Relaxed crystal structures

Rb3In2Bi3 (Cmcm), relaxed in r2SCAN+rVV10:
{"group": "Cmcm", "cell": {"a": 4.997, "b": 14.362, "c": 17.04}, "sites": [["Rb", "4c", 0, 0.1477, 0.25], ["Rb", "8f", 0, 0.4366, 0.1099], ["In", "8f", 0, 0.2602, 0.5952], ["Bi", "4c", 0, 0.8424, 0.25], ["Bi", "8f", 0, 0.1323, 0.0454]]}

RbInBi (P4/nmm), relaxed in r2SCAN+rVV10:
{"group": "P4/nmm", "origin": 2, "cell": {"a": 5.419, "c": 8.062}, "sites": [["Rb", "2c", 0.25, 0.25, 0.3298], ["In", "2a", 0.75, 0.25, 0], ["Bi", "2c", 0.25, 0.25, 0.8089]]}

Na2InBi2 (C2/m), relaxed in r2SCAN+rVV10:
{"group": "C2/m", "cell": {"a": 12.539, "b": 4.917, "c": 10.942, "beta": 114.8}, "sites": [["Na", "4i", 0.0112, 0, 0.1812], ["Na", "4i", 0.158, 0, 0.5848], ["In", "4i", 0.3113, 0, 0.1541], ["Bi", "4i", 0.3422, 0, 0.8946], ["Bi", "4i", 0.4535, 0, 0.6124]]}

K2InBi2 (C2/m), relaxed in r2SCAN+rVV10:
{"group": "C2/m", "cell": {"a": 13.39, "b": 5.131, "c": 11.853, "beta": 116.94}, "sites": [["K", "4i", 0.0024, 0, 0.1659], ["K", "4i", 0.1744, 0, 0.5948], ["In", "4i", 0.3007, 0, 0.149], ["Bi", "4i", 0.3407, 0, 0.9172], ["Bi", "4i", 0.4766, 0, 0.6157]]}

K11In6Bi9 (P-1), relaxed in r2SCAN+rVV10:
{"group": "P-1", "cell": {"a": 12.067, "b": 13.232, "c": 13.674, "alpha": 76.41, "beta": 63.6, "gamma": 76.03}, "sites": [["K", "1a", 0, 0, 0], ["K", "1c", 0, 0.5, 0], ["K", "2i", 0.0391, 0.249, 0.286], ["K", "2i", 0.05, 0.2204, 0.7851], ["K", "2i", 0.0489, 0.4868, 0.6329], ["K", "2i", 0.2038, 0.9581, 0.1947], ["K", "2i", 0.3012, 0.8119, 0.4895], ["K", "2i", 0.3754, 0.0433, 0.807], ["K", "2i", 0.3833, 0.5139, 0.931], ["K", "2i", 0.402, 0.5245, 0.4078], ["K", "2i", 0.4074, 0.2207, 0.0688], ["K", "2i", 0.4533, 0.7582, 0.7037], ["In", "2i", 0.0609, 0.0554, 0.5361], ["In", "2i", 0.1288, 0.7424, 0.8832], ["In", "2i", 0.2024, 0.2951, 0.4513], ["In", "2i", 0.2732, 0.6574, 0.1988], ["In", "2i", 0.2939, 0.3488, 0.8005], ["In", "2i", 0.3713, 0.0529, 0.5395], ["Bi", "2i", 0.0736, 0.7234, 0.4243], ["Bi", "2i", 0.1486, 0.2164, 1.0056], ["Bi", "2i", 0.1485, 0.9554, 0.7218], ["Bi", "2i", 0.2461, 0.578, 0.7258], ["Bi", "2i", 0.27, 0.79, 0.9918], ["Bi", "2i", 0.283, 0.4306, 0.2299], ["Bi", "2i", 0.3029, 0.0965, 0.3461], ["Bi", "2i", 0.3569, 0.2735, 0.5807], ["Bi", "2i", 0.4547, 0.7604, 0.216]]}

RbCdBi (P4/nmm), relaxed in r2SCAN+rVV10:
{"group": "P4/nmm", "origin": 2, "cell": {"a": 4.961, "c": 8.611}, "sites": [["Rb", "2c", 0.25, 0.25, 0.34], ["Cd", "2a", 0.75, 0.25, 0], ["Bi", "2c", 0.25, 0.25, 0.7953]]}
